Relaxed point defects in CuAu3Hf8 (P4/mmm)

Each is one defect in a periodic cell, named by the atoms that it adds and removes. Nearby atoms may have rearranged, and its site needn't be the most stable one. Unless it was free, the lattice is the bulk crystal's, which may come from another functional.

One Cu vacancy (Au15Cu4Hf40), relaxed in r2SCAN:
59
Lattice="-4.532 -9.0641 0 -9.0641 4.532 0 4.532 -4.532 -11.6256" pbc="T T T"
Cu -4.49 -9.088 -11.623
Au -6.751 -6.774 -11.621
Cu -4.546 -4.581 -11.624
Hf 0.002 -11.343 -9.825
Hf -6.812 -9.066 -9.816
Hf -2.261 -9.062 -9.783
Hf -4.529 -6.804 -9.781
Hf 0 -6.791 -9.792
Hf -6.797 -4.529 -9.796
Hf -2.272 -4.533 -9.79
Hf 2.281 -4.53 -9.825
Hf 0 -2.266 -9.783
Hf -4.534 -2.249 -9.828
Hf -4.536 -0.003 -7.751
Hf -2.249 -11.342 -7.722
Hf -4.544 -9.069 -7.729
Hf -6.812 -6.803 -7.725
Hf -2.261 -6.793 -7.705
Hf -9.055 -4.541 -7.738
Hf -4.54 -4.516 -7.739
Hf 0.014 -4.532 -7.736
Hf -6.789 -2.256 -7.725
Hf -2.282 -2.264 -7.723
Au -2.264 -9.067 -5.842
Au -9.064 -6.794 -5.788
Au -4.535 -6.792 -5.848
Au 0 -6.798 -5.813
Au -6.798 -4.535 -5.805
Au -2.266 -4.529 -5.82
Au -4.529 -2.272 -5.778
Au 0 -2.27 -5.838
Au -6.8 0.003 -5.783
Au -2.266 0 -5.813
Hf -4.529 -9.061 -3.875
Hf -6.782 -6.8 -3.903
Hf -2.275 -6.808 -3.901
Hf -9.079 -4.532 -3.889
Hf -4.524 -4.549 -3.887
Hf -0.009 -4.523 -3.888
Hf -6.803 -2.271 -3.921
Hf -2.252 -2.261 -3.901
Hf -4.52 0.005 -3.897
Hf -6.815 2.278 -3.903
Hf -9.064 -6.798 -1.842
Hf -4.53 -6.815 -1.798
Hf -11.345 -4.534 -1.8
Hf -6.792 -4.531 -1.835
Hf -2.267 -4.535 -1.83
Hf -9.064 -2.273 -1.834
Hf -4.535 -2.26 -1.844
Hf -6.804 -0.002 -1.843
Hf -2.252 0.002 -1.809
Hf -9.066 2.279 -1.801
Au -6.839 -6.755 0.001
Cu -4.518 -4.483 -0.001
Au -6.798 -2.266 0
Au -2.313 -2.29 -0.005
Cu -4.574 0.023 -0.003
Au -6.757 2.223 -0.001
